Relaxed structures from a DFT study of an adlayer of CH3C on Mo(321)

They can include metastable forms and reference structures, such as a clean host or a free molecule. Learned potentials proposed many of the starting structures, and made any amorphous part.

A slab (C20H30Mo66), relaxed in rev-vdW-DF2 with the first 30 atoms held:
116
Lattice="9.9571 0 0 -1.9914 11.1768 0 0 0 25" pbc="T T F"
Mo 0 0 6
Mo 7.966 1.863 6
Mo 5.974 3.726 6
Mo 3.983 5.588 6
Mo 1.991 7.451 6
Mo 0 9.314 6
Mo 2.987 0.532 6.841
Mo 0.996 2.395 6.841
Mo 8.961 4.258 6.841
Mo 6.97 6.121 6.841
Mo 4.978 7.983 6.841
Mo 2.987 9.846 6.841
Mo 5.974 1.065 7.683
Mo 3.983 2.927 7.683
Mo 1.991 4.79 7.683
Mo 0 6.653 7.683
Mo 7.966 8.516 7.683
Mo 5.974 10.379 7.683
Mo 8.961 1.597 8.525
Mo 6.97 3.46 8.525
Mo 4.978 5.322 8.525
Mo 2.987 7.185 8.525
Mo 0.996 9.048 8.525
Mo -0.996 10.911 8.525
Mo 3.983 0.266 9.366
Mo 1.991 2.129 9.366
Mo 0 3.992 9.366
Mo 7.966 5.854 9.366
Mo 5.974 7.717 9.366
Mo 3.983 9.58 9.366
Mo 6.97 0.798 10.189
Mo 4.964 2.668 10.154
Mo 2.988 4.522 10.203
Mo 1.011 6.353 10.168
Mo -0.971 8.24 10.223
Mo 6.984 10.118 10.222
Mo 7.972 3.17 11.023
Mo 5.995 5.061 11.022
Mo 4.016 6.894 11.024
Mo 0.039 1.318 11.087
Mo 2.036 8.746 11.071
Mo 0.044 10.646 11.102
Mo 3.002 1.852 11.906
Mo 1.03 3.728 11.917
Mo 8.95 5.532 11.929
Mo 6.947 7.434 11.906
Mo 4.999 9.321 11.889
Mo 3.006 11.157 11.857
Mo 6.006 2.424 12.65
Mo 4.115 4.282 12.722
Mo 0.102 7.816 12.664
Mo 8.045 0.548 12.798
Mo 2.076 6.08 12.837
Mo 8.146 9.794 12.832
Mo 2.998 8.467 13.534
Mo 8.819 2.861 13.589
Mo 6.948 4.828 13.596
Mo 5.049 6.741 13.59
Mo 0.948 1.103 13.732
Mo 0.977 10.256 13.697
Mo 3.892 1.711 14.225
Mo 3.858 11.024 14.242
Mo 6 9.265 14.292
C 7.05 1.75 14.408
Mo 1.944 3.566 14.356
Mo -0.199 5.184 14.379
Mo 7.914 7.277 14.364
C -0.56 8.832 14.397
C 7.309 10.935 14.409
C 3.99 3.666 14.838
C 1.742 5.724 14.831
C 2.408 0.537 15.132
C 0.16 2.969 15.227
C 2.643 9.658 15.194
C 7.94 5.441 15.392
C 5.785 7.581 15.39
C 6.605 1.641 15.853
H 5.774 4.333 15.877
C -0.595 8.574 15.878
C 7.012 10.821 15.875
C 4.673 4.354 15.979
H 4.411 5.42 16.003
H 6.024 0.674 16.118
H 5.907 2.437 16.137
H 6.081 10.163 16.125
H 8.466 7.932 16.235
H 0.299 8.039 16.216
H 8.712 0.602 16.303
C 1.997 5.912 16.307
H 2.851 6.573 16.519
H -0.705 9.485 16.481
H 7.821 10.406 16.487
C 2.648 0.796 16.609
H 7.406 1.629 16.607
C 0.007 2.711 16.716
C 2.528 9.402 16.676
H 2.205 4.954 16.824
H 1.114 6.338 16.824
H 3.707 0.661 16.895
H 2.36 1.811 16.92
C 7.907 5.152 16.876
C 5.584 7.5 16.882
H 2.732 8.349 16.924
H 0.345 1.706 16.999
H 4.418 3.921 16.971
H 8.921 2.806 17.051
H 7.437 4.186 17.132
H 1.525 9.613 17.071
H 4.683 8.061 17.175
H 2.081 0.096 17.256
H 0.591 3.42 17.334
H 8.923 5.129 17.311
H 5.463 6.48 17.279
H 3.238 10.006 17.271
H 7.359 5.927 17.43
H 6.427 7.96 17.435

A slab (C20H30Mo66), relaxed in rev-vdW-DF2 with the first 30 atoms held:
116
Lattice="9.9571 0 0 -1.9914 11.1768 0 0 0 25" pbc="T T F"
Mo 0 0 6
Mo 7.966 1.863 6
Mo 5.974 3.726 6
Mo 3.983 5.588 6
Mo 1.991 7.451 6
Mo 0 9.314 6
Mo 2.987 0.532 6.841
Mo 0.996 2.395 6.841
Mo 8.961 4.258 6.841
Mo 6.97 6.121 6.841
Mo 4.978 7.983 6.841
Mo 2.987 9.846 6.841
Mo 5.974 1.065 7.683
Mo 3.983 2.927 7.683
Mo 1.991 4.79 7.683
Mo 0 6.653 7.683
Mo 7.966 8.516 7.683
Mo 5.974 10.379 7.683
Mo 8.961 1.597 8.525
Mo 6.97 3.46 8.525
Mo 4.978 5.322 8.525
Mo 2.987 7.185 8.525
Mo 0.996 9.048 8.525
Mo -0.996 10.911 8.525
Mo 3.983 0.266 9.366
Mo 1.991 2.129 9.366
Mo 0 3.992 9.366
Mo 7.966 5.854 9.366
Mo 5.974 7.717 9.366
Mo 3.983 9.58 9.366
Mo -1.011 8.228 10.134
Mo 6.99 0.801 10.208
Mo 4.982 2.655 10.211
Mo 2.976 4.528 10.212
Mo 0.989 6.378 10.191
Mo 6.978 10.11 10.207
Mo 5.983 5.024 11.05
Mo 2.011 8.757 11.007
Mo 0.035 10.643 11.043
Mo 0.05 1.335 11.1
Mo 8.015 3.177 11.087
Mo 3.987 6.904 11.065
Mo 3.008 1.862 11.907
Mo 1.022 3.735 11.933
Mo -0.975 5.562 11.874
Mo 6.947 7.407 11.895
Mo 4.964 9.304 11.889
Mo 3.001 11.167 11.902
Mo 0.007 7.987 12.644
Mo 8.078 9.676 12.66
Mo 8.175 0.448 12.821
Mo 6.137 2.32 12.782
Mo 4.079 4.233 12.807
Mo 2.067 6.181 12.797
Mo 0.971 10.356 13.506
Mo 6.866 4.709 13.626
Mo 4.873 6.654 13.637
Mo 2.935 8.585 13.64
Mo 0.979 1 13.707
Mo 8.941 2.974 13.753
Mo 7.718 7.069 14.237
Mo 3.868 1.692 14.287
Mo 1.876 3.659 14.265
Mo -0.128 5.571 14.309
Mo 3.983 11.065 14.343
C 7.362 1.519 14.411
C 5.27 3.368 14.398
C 3.26 5.378 14.419
C 1.102 7.52 14.382
Mo 5.838 9.122 14.35
C 7.418 10.637 14.391
C 2.638 0.333 15.2
C 0.454 2.438 15.198
C 8.216 4.724 15.26
C 5.975 7.276 15.39
C 3.704 9.351 15.424
C 0.554 7.541 15.8
C 7.217 1.33 15.886
C 4.913 3.293 15.851
C 2.803 5.481 15.851
H -0.207 8.329 15.92
C 7.456 10.287 15.86
H 3.858 2.833 16.037
H 1.79 4.954 16.031
H 2.584 6.524 16.094
H 0.009 6.579 16.128
H -1.648 9.638 16.1
H 6.255 0.742 16.197
H 6.527 9.727 16.239
H 8.045 0.787 16.338
H 4.793 4.294 16.272
H 7.106 2.265 16.44
H 5.578 2.744 16.514
H 7.506 11.151 16.537
H 3.454 5.095 16.644
H 1.295 7.665 16.607
C 0.532 2.523 16.707
C 7.928 4.553 16.736
C 0.544 11.122 16.652
H 0.659 10.033 16.793
C 5.94 7.046 16.883
C 3.497 9.131 16.896
H 6.858 4.617 16.977
H 1.57 0.209 17.105
H 1.539 2.267 17.076
H 0.314 3.539 17.076
H 8.286 3.586 17.113
H -0.174 1.849 17.235
H 5.284 6.213 17.193
H 3.478 8.068 17.191
H 2.54 9.572 17.215
H 3.321 0.426 17.266
H 6.942 6.827 17.287
H 8.436 5.319 17.353
H 5.588 7.937 17.424
H 4.279 9.618 17.512

A slab (C20H30Mo66), relaxed in rev-vdW-DF2 with the first 30 atoms held:
116
Lattice="9.9571 0 0 -1.9914 11.1768 0 0 0 25" pbc="T T F"
Mo 0 0 6
Mo 7.966 1.863 6
Mo 5.974 3.726 6
Mo 3.983 5.588 6
Mo 1.991 7.451 6
Mo 0 9.314 6
Mo 2.987 0.532 6.841
Mo 0.996 2.395 6.841
Mo 8.961 4.258 6.841
Mo 6.97 6.121 6.841
Mo 4.978 7.983 6.841
Mo 2.987 9.846 6.841
Mo 5.974 1.065 7.683
Mo 3.983 2.927 7.683
Mo 1.991 4.79 7.683
Mo 0 6.653 7.683
Mo 7.966 8.516 7.683
Mo 5.974 10.379 7.683
Mo 8.961 1.597 8.525
Mo 6.97 3.46 8.525
Mo 4.978 5.322 8.525
Mo 2.987 7.185 8.525
Mo 0.996 9.048 8.525
Mo -0.996 10.911 8.525
Mo 3.983 0.266 9.366
Mo 1.991 2.129 9.366
Mo 0 3.992 9.366
Mo 7.966 5.854 9.366
Mo 5.974 7.717 9.366
Mo 3.983 9.58 9.366
Mo 6.965 0.777 10.166
Mo 4.971 2.679 10.212
Mo 2.991 4.537 10.213
Mo 0.991 6.365 10.166
Mo -1.004 8.268 10.212
Mo 6.974 10.126 10.213
Mo 7.992 3.181 11.019
Mo 2.017 8.769 11.019
Mo 0.01 1.301 11.056
Mo 5.993 5.054 11.07
Mo 3.993 6.89 11.057
Mo 0.019 10.643 11.07
Mo 2.986 1.879 11.897
Mo 0.995 3.709 11.899
Mo 8.948 5.585 11.876
Mo 6.969 7.468 11.897
Mo 4.978 9.298 11.899
Mo 2.974 11.174 11.876
Mo 6.109 2.299 12.655
Mo 0.135 7.887 12.655
Mo 8.016 0.527 12.774
Mo 2.041 6.116 12.774
Mo 4.072 4.231 12.858
Mo 8.055 9.82 12.858
Mo 9.008 2.966 13.545
Mo 6.958 4.724 13.511
Mo 3.034 8.555 13.545
Mo 0.984 10.312 13.511
Mo 0.996 1.072 13.661
Mo 4.979 6.661 13.661
C 5.419 3.412 14.329
C -0.556 9 14.329
Mo 3.949 1.721 14.383
Mo 1.896 3.559 14.395
Mo -0.174 5.436 14.389
C 3.145 5.421 14.446
Mo 7.932 7.31 14.383
Mo 5.879 9.148 14.394
Mo 3.809 11.024 14.389
C 7.128 11.01 14.446
C 2.112 1.653 15.415
C -0.141 3.629 15.359
C 6.094 7.241 15.415
C 3.841 9.218 15.359
C 6.066 3.759 15.641
H 6.839 4.609 15.579
C 0.092 9.347 15.641
H 0.864 10.197 15.58
C 5.079 0.877 15.893
C 2.921 5.257 15.926
C -0.895 6.465 15.893
C 6.903 10.846 15.926
H 6.624 2.904 16.044
H 0.649 8.492 16.044
H 2.279 4.332 16.221
H 6.261 9.921 16.221
H 8.314 0.498 16.359
H 5.368 4.135 16.404
H 2.34 6.086 16.36
H -0.607 9.724 16.404
H 3.833 5.1 16.517
H 7.816 10.689 16.517
C -0.55 3.278 16.763
C 3.433 8.867 16.764
C 1.967 1.302 16.877
H 9.195 2.207 16.906
C 5.949 6.891 16.876
H 3.221 7.795 16.906
H 8.494 3.827 17.048
H 2.521 9.416 17.048
H 2.55 0.409 17.151
H 0.926 1.12 17.184
H 6.532 5.997 17.15
H 4.908 6.708 17.184
C 5.278 1.118 17.35
C -0.697 6.706 17.35
H 2.339 2.122 17.519
H 0.229 3.549 17.5
H 6.321 7.71 17.519
H 4.213 9.137 17.5
H 6.337 1.019 17.659
H 4.912 2.1 17.699
H 0.362 6.609 17.658
H -1.064 7.688 17.7
H 4.721 0.352 17.922
H 8.705 5.939 17.922

A slab (C20H30Mo66), relaxed in rev-vdW-DF2 with the first 30 atoms held:
116
Lattice="9.9571 0 0 -1.9914 11.1768 0 0 0 25" pbc="T T F"
Mo 0 0 6
Mo 7.966 1.863 6
Mo 5.974 3.726 6
Mo 3.983 5.588 6
Mo 1.991 7.451 6
Mo 0 9.314 6
Mo 2.987 0.532 6.841
Mo 0.996 2.395 6.841
Mo 8.961 4.258 6.841
Mo 6.97 6.121 6.841
Mo 4.978 7.983 6.841
Mo 2.987 9.846 6.841
Mo 5.974 1.065 7.683
Mo 3.983 2.927 7.683
Mo 1.991 4.79 7.683
Mo 0 6.653 7.683
Mo 7.966 8.516 7.683
Mo 5.974 10.379 7.683
Mo 8.961 1.597 8.525
Mo 6.97 3.46 8.525
Mo 4.978 5.322 8.525
Mo 2.987 7.185 8.525
Mo 0.996 9.048 8.525
Mo -0.996 10.911 8.525
Mo 3.983 0.266 9.366
Mo 1.991 2.129 9.366
Mo 0 3.992 9.366
Mo 7.966 5.854 9.366
Mo 5.974 7.717 9.366
Mo 3.983 9.58 9.366
Mo 6.988 0.764 10.168
Mo 5.001 2.655 10.198
Mo 2.996 4.511 10.219
Mo 0.995 6.398 10.227
Mo -1 8.248 10.198
Mo 6.956 10.114 10.171
Mo 0.012 1.335 11.004
Mo 8.017 3.194 11.039
Mo 6.02 5.033 11.046
Mo 0.009 10.62 11.032
Mo 3.996 6.891 11.117
Mo 2.007 8.771 11.097
Mo 3.003 1.812 11.908
Mo 0.999 3.711 11.918
Mo -0.994 5.606 11.916
Mo 6.971 7.426 11.878
Mo 4.987 9.296 11.898
Mo 3.008 11.164 11.885
Mo 6.152 2.278 12.643
Mo 8.001 9.903 12.661
Mo 8.103 0.554 12.796
Mo 4.147 4.12 12.812
Mo 0.06 8.021 12.849
Mo 2.068 6.014 12.854
Mo 1.052 1.07 13.531
Mo 9.101 2.967 13.566
Mo 6.95 4.765 13.619
Mo 4.839 6.557 13.597
Mo 2.896 8.551 13.703
Mo 0.878 10.386 13.693
Mo 4.069 1.599 14.334
Mo 7.87 7.449 14.272
Mo 5.813 9.118 14.255
Mo 3.927 10.934 14.292
C 5.494 3.245 14.395
Mo 1.927 3.404 14.395
C 3.233 5.165 14.403
Mo -0.195 5.478 14.387
C 1.256 7.173 14.405
C -0.851 9.267 14.437
C 5.925 11.09 14.895
C 4.419 7.866 15.148
C 2.128 1.439 15.307
C 7.668 5.681 15.338
C 2.208 10.43 15.262
C 0.143 3.783 15.445
C 5.527 2.955 15.873
C 3.146 4.935 15.885
C 1.091 7.315 15.894
C -1.376 9.23 15.852
H 7.729 8.442 16.039
H 9.314 1.018 16.123
H 0.775 8.335 16.12
H 8.071 10.163 16.102
C 8.35 0.495 16.212
H 4.713 2.217 16.233
H 6.479 2.49 16.159
H 2.748 3.889 16.18
H 0.298 6.64 16.339
H 4.128 4.936 16.369
H 2.495 5.613 16.432
H 5.368 3.817 16.531
H 2.003 7.141 16.474
H 7.633 1.248 16.589
C 1.938 1.002 16.738
C 4.513 7.808 16.652
H -0.664 9.005 16.66
C 2.571 10.405 16.733
C 7.411 5.504 16.813
C -0.021 3.609 16.938
H 3.671 10.398 16.896
H 0.17 11.113 16.879
H 4.853 6.82 16.999
H 6.445 10.914 17.018
H 0.911 1.158 17.098
H 6.39 5.834 17.066
H 5.239 8.541 17.062
H 9.07 2.978 17.205
H 7.5 4.462 17.155
H 3.559 8.015 17.164
H 4.187 0.11 17.269
H 2.182 9.514 17.258
H 2.594 1.564 17.434
H 0.862 3.158 17.413
H -0.183 4.58 17.438
H 8.094 6.109 17.441

A slab (C22H33Mo66), relaxed in rev-vdW-DF2 with the first 30 atoms held:
121
Lattice="9.9571 0 0 -1.9914 11.1768 0 0 0 25" pbc="T T F"
Mo 0 0 6
Mo 7.966 1.863 6
Mo 5.974 3.726 6
Mo 3.983 5.588 6
Mo 1.991 7.451 6
Mo 0 9.314 6
Mo 2.987 0.532 6.841
Mo 0.996 2.395 6.841
Mo 8.961 4.258 6.841
Mo 6.97 6.121 6.841
Mo 4.978 7.983 6.841
Mo 2.987 9.846 6.841
Mo 5.974 1.065 7.683
Mo 3.983 2.927 7.683
Mo 1.991 4.79 7.683
Mo 0 6.653 7.683
Mo 7.966 8.516 7.683
Mo 5.974 10.379 7.683
Mo 8.961 1.597 8.525
Mo 6.97 3.46 8.525
Mo 4.978 5.322 8.525
Mo 2.987 7.185 8.525
Mo 0.996 9.048 8.525
Mo -0.996 10.911 8.525
Mo 3.983 0.266 9.366
Mo 1.991 2.129 9.366
Mo 0 3.992 9.366
Mo 7.966 5.854 9.366
Mo 5.974 7.717 9.366
Mo 3.983 9.58 9.366
Mo 6.946 0.799 10.195
Mo 4.983 2.639 10.165
Mo 2.993 4.525 10.194
Mo 0.993 6.384 10.192
Mo -1.012 8.267 10.203
Mo 6.951 10.141 10.201
Mo 7.985 3.183 11.042
Mo 6.018 5.062 11.049
Mo 2.013 8.755 11.034
Mo -0.008 1.307 11.071
Mo 4.008 6.907 11.058
Mo 0.002 10.619 11.069
Mo 2.98 1.854 11.854
Mo 1.006 3.71 11.877
Mo -0.958 5.596 11.917
Mo 6.979 7.505 11.851
Mo 4.974 9.302 11.893
Mo 2.975 11.164 11.875
Mo 4.109 4.089 12.665
Mo 7.962 0.519 12.769
Mo 6.079 2.395 12.782
Mo 2.178 5.995 12.796
Mo 0.133 7.881 12.774
Mo 7.987 9.811 12.841
Mo 7.023 4.885 13.445
Mo 0.944 10.36 13.508
Mo 0.89 1.03 13.632
Mo 9.049 3.05 13.648
Mo 4.943 6.555 13.604
Mo 2.989 8.518 13.605
Mo 3.796 1.532 14.335
Mo 1.896 3.467 14.347
C 1.397 7.205 14.349
C -0.704 9.068 14.311
C 3.454 5.055 14.416
Mo 7.808 7.296 14.41
Mo 5.762 9.11 14.394
Mo 3.76 11.024 14.405
C 7.052 10.994 14.442
C 7.141 2.994 14.496
Mo -0.062 5.587 14.563
C 2.005 1.534 15.393
C 0.011 3.707 15.446
C 5.968 7.157 15.396
C 3.795 9.21 15.412
C -0.277 9.543 15.667
H 0.782 9.959 15.678
C 1.526 6.973 15.822
C 4.968 0.894 15.89
C 6.833 3.237 15.937
C 3.427 4.625 15.867
C 6.686 10.907 15.906
C 8.704 6.396 15.964
H -0.908 10.356 16.018
H 5.761 3.159 16.138
H 4.343 4.091 16.146
H 2.58 6.875 16.076
H 7.994 0.54 16.21
H 2.581 3.89 16.16
H 7.176 4.251 16.226
H 1.099 5.956 16.178
H 6.129 9.94 16.218
H -0.264 8.763 16.437
H 1.072 7.715 16.48
H 7.344 2.537 16.617
H 3.261 5.41 16.612
H 7.531 10.889 16.611
C 5.678 6.723 16.805
C 1.917 1.213 16.866
C -0.212 3.383 16.898
C 3.488 9.111 16.884
H 6.098 5.729 17.029
H 4.605 6.658 17.02
H 2.53 0.338 17.13
H 9.462 2.331 17.064
H 2.472 9.484 17.103
H 0.897 1.012 17.232
H 8.949 4 17.335
H 3.54 8.093 17.296
C 5.108 1.121 17.357
C 8.733 6.568 17.445
H 2.302 2.047 17.479
H 0.695 3.569 17.501
H 6.097 7.432 17.541
H 4.188 9.719 17.487
H 6.149 1.019 17.715
H 4.727 2.098 17.704
H 8.39 7.566 17.775
H 4.523 0.351 17.892
H 8.054 5.844 17.931
H -0.224 6.387 17.881

A slab (C22H33Mo66), relaxed in rev-vdW-DF2 with the first 30 atoms held:
121
Lattice="9.9571 0 0 -1.9914 11.1768 0 0 0 25" pbc="T T F"
Mo 0 0 6
Mo 7.966 1.863 6
Mo 5.974 3.726 6
Mo 3.983 5.588 6
Mo 1.991 7.451 6
Mo 0 9.314 6
Mo 2.987 0.532 6.841
Mo 0.996 2.395 6.841
Mo 8.961 4.258 6.841
Mo 6.97 6.121 6.841
Mo 4.978 7.983 6.841
Mo 2.987 9.846 6.841
Mo 5.974 1.065 7.683
Mo 3.983 2.927 7.683
Mo 1.991 4.79 7.683
Mo 0 6.653 7.683
Mo 7.966 8.516 7.683
Mo 5.974 10.379 7.683
Mo 8.961 1.597 8.525
Mo 6.97 3.46 8.525
Mo 4.978 5.322 8.525
Mo 2.987 7.185 8.525
Mo 0.996 9.048 8.525
Mo -0.996 10.911 8.525
Mo 3.983 0.266 9.366
Mo 1.991 2.129 9.366
Mo 0 3.992 9.366
Mo 7.966 5.854 9.366
Mo 5.974 7.717 9.366
Mo 3.983 9.58 9.366
Mo 2.977 4.502 10.142
Mo 6.95 0.82 10.203
Mo 4.969 2.668 10.201
Mo 0.995 6.393 10.19
Mo -0.986 8.269 10.199
Mo 6.964 10.113 10.209
Mo 0.012 1.303 11.041
Mo 5.975 5.025 11.04
Mo 4.022 6.923 11.011
Mo 7.967 3.172 11.085
Mo 2.038 8.784 11.056
Mo 0.016 10.63 11.074
Mo 4.981 0.018 11.883
Mo 2.974 1.852 11.887
Mo 0.965 3.708 11.877
Mo 8.955 5.603 11.866
Mo 6.978 7.441 11.889
Mo 5.009 9.34 11.916
Mo 2.151 6.006 12.61
Mo 4.006 4.259 12.729
Mo 8.074 0.47 12.796
Mo 5.999 2.376 12.846
Mo 0.159 7.876 12.804
Mo 8.13 9.75 12.841
Mo 8.886 2.954 13.55
Mo 3.013 8.467 13.484
Mo 0.993 1.099 13.625
Mo 6.928 4.781 13.625
Mo 5.049 6.756 13.56
Mo 0.959 10.374 13.638
C 7.224 1.633 14.35
C 1.53 7.102 14.302
Mo 3.784 1.727 14.399
Mo 1.802 3.593 14.371
C 5.061 3.636 14.438
Mo -0.009 5.421 14.368
Mo 7.834 7.182 14.363
Mo 3.799 11.022 14.414
C 7.321 10.969 14.365
C -0.679 8.858 14.457
Mo 5.863 9.307 14.552
C 1.761 1.8 15.43
C 8.107 5.254 15.377
C 5.854 7.393 15.371
C 1.969 11.005 15.423
H 3.046 8.275 15.498
C 2.285 7.413 15.57
C 7.632 2.117 15.713
H 8.722 2.424 15.757
C 7.414 10.763 15.842
C 4.717 3.512 15.906
C 1.14 4.693 15.892
H 2.876 6.541 15.883
C -0.76 8.428 15.907
H 7.071 3.002 15.997
C 4.675 10.086 15.963
H -1.496 10.714 16.135
H 4.177 2.527 16.205
H 4.018 4.294 16.234
H 0.056 7.776 16.218
H 8.242 7.816 16.179
H 7.009 9.742 16.193
H 1.688 7.761 16.425
H 8.898 0.319 16.47
H 7.52 1.373 16.514
H 5.565 3.485 16.607
H -0.863 9.216 16.661
C 5.485 6.957 16.764
C 1.642 10.587 16.829
C 1.468 1.731 16.906
C 8.021 4.982 16.862
H 5.344 5.869 16.852
H 0.567 10.431 16.991
H 0.473 2.163 17.12
H 4.547 7.433 17.094
H 2.142 9.652 17.117
H 8.634 4.117 17.16
H 6.996 4.796 17.225
H 1.458 0.716 17.331
C 1.359 4.989 17.334
H 8.399 5.842 17.445
H 2.2 2.305 17.501
H 6.258 7.239 17.505
C 4.698 10.199 17.45
H 3.949 0.179 17.558
H 2.417 4.893 17.648
H 1.006 5.99 17.645
H 4.312 11.165 17.825
H 0.794 4.26 17.943
H 4.057 9.42 17.903
H 5.706 10.041 17.877

A slab (C22H33Mo66), relaxed in rev-vdW-DF2 with the first 30 atoms held:
121
Lattice="9.9571 0 0 -1.9914 11.1768 0 0 0 25" pbc="T T F"
Mo 0 0 6
Mo 7.966 1.863 6
Mo 5.974 3.726 6
Mo 3.983 5.588 6
Mo 1.991 7.451 6
Mo 0 9.314 6
Mo 2.987 0.532 6.841
Mo 0.996 2.395 6.841
Mo 8.961 4.258 6.841
Mo 6.97 6.121 6.841
Mo 4.978 7.983 6.841
Mo 2.987 9.846 6.841
Mo 5.974 1.065 7.683
Mo 3.983 2.927 7.683
Mo 1.991 4.79 7.683
Mo 0 6.653 7.683
Mo 7.966 8.516 7.683
Mo 5.974 10.379 7.683
Mo 8.961 1.597 8.525
Mo 6.97 3.46 8.525
Mo 4.978 5.322 8.525
Mo 2.987 7.185 8.525
Mo 0.996 9.048 8.525
Mo -0.996 10.911 8.525
Mo 3.983 0.266 9.366
Mo 1.991 2.129 9.366
Mo 0 3.992 9.366
Mo 7.966 5.854 9.366
Mo 5.974 7.717 9.366
Mo 3.983 9.58 9.366
Mo 6.965 0.806 10.211
Mo 4.97 2.676 10.197
Mo 2.955 4.527 10.179
Mo 0.99 6.396 10.206
Mo -0.981 8.23 10.162
Mo 6.973 10.099 10.21
Mo 0.022 1.319 11.043
Mo 5.966 5.04 11.031
Mo 3.995 6.915 11.047
Mo 2.023 8.775 11.048
Mo 0.03 10.619 11.03
Mo 7.978 3.161 11.099
Mo 4.988 0.04 11.876
Mo 2.975 1.865 11.872
Mo 0.979 3.727 11.888
Mo -0.982 5.609 11.857
Mo 6.985 7.42 11.906
Mo 4.999 9.309 11.914
Mo 3.984 4.231 12.707
Mo 8.12 9.701 12.651
Mo 8.122 0.436 12.804
Mo 5.991 2.341 12.816
Mo 2.13 6.125 12.776
Mo 0.081 7.936 12.869
Mo 3.031 8.624 13.46
Mo 1.052 10.389 13.54
Mo 0.992 1.008 13.576
Mo 8.877 2.941 13.554
Mo 6.865 4.694 13.596
Mo 5.004 6.716 13.656
C 7.288 1.592 14.33
C 7.44 10.777 14.338
Mo 3.767 1.693 14.365
Mo 1.794 3.581 14.374
C 5.054 3.582 14.407
Mo -0.116 5.304 14.399
Mo 7.751 7.002 14.426
C 3.132 6.79 14.526
Mo 5.965 9.188 14.495
Mo 3.929 11.046 14.464
C -0.209 7.503 14.801
C 8.024 4.871 15.334
C 1.764 1.751 15.367
C 2.001 10.96 15.35
C 5.915 7.28 15.47
C 7.138 1.692 15.819
C 7.578 10.46 15.796
C 4.627 3.535 15.858
C 1.059 4.612 15.913
C 4.709 9.896 15.913
C 2.809 7.021 15.966
H -1.334 10.242 16.037
H 6.921 2.721 16.092
H 3.901 4.328 16.095
H 1.73 7.072 16.133
H 7.063 9.469 16.12
H 6.244 1.122 16.221
H 4.107 2.556 16.191
C -0.567 7.726 16.234
H 3.26 7.974 16.292
H 8.007 1.34 16.394
H 8.266 7.583 16.401
H 9.176 0.03 16.496
H 5.442 3.589 16.595
H 3.22 6.241 16.625
H -0.356 8.74 16.595
C 1.652 10.455 16.721
C 1.426 1.602 16.827
C 7.978 4.564 16.814
C 5.719 6.896 16.912
H -0.124 7.005 16.939
H 2.067 9.457 16.923
H 0.565 10.381 16.873
H 0.423 2.017 17.032
H 5.477 5.827 17.018
H 8.568 3.668 17.06
H 1.414 0.566 17.19
H 6.962 4.411 17.217
C 1.26 4.729 17.384
H 8.411 5.388 17.409
H 4.914 7.452 17.407
C 4.744 9.972 17.406
H 2.139 2.146 17.473
H 6.63 7.066 17.518
H 2.021 11.137 17.511
H 2.291 4.489 17.705
H 1.018 5.725 17.798
H 5.719 9.677 17.835
H 4.492 10.977 17.791
H 0.603 4.01 17.904
H 3.993 9.295 17.852
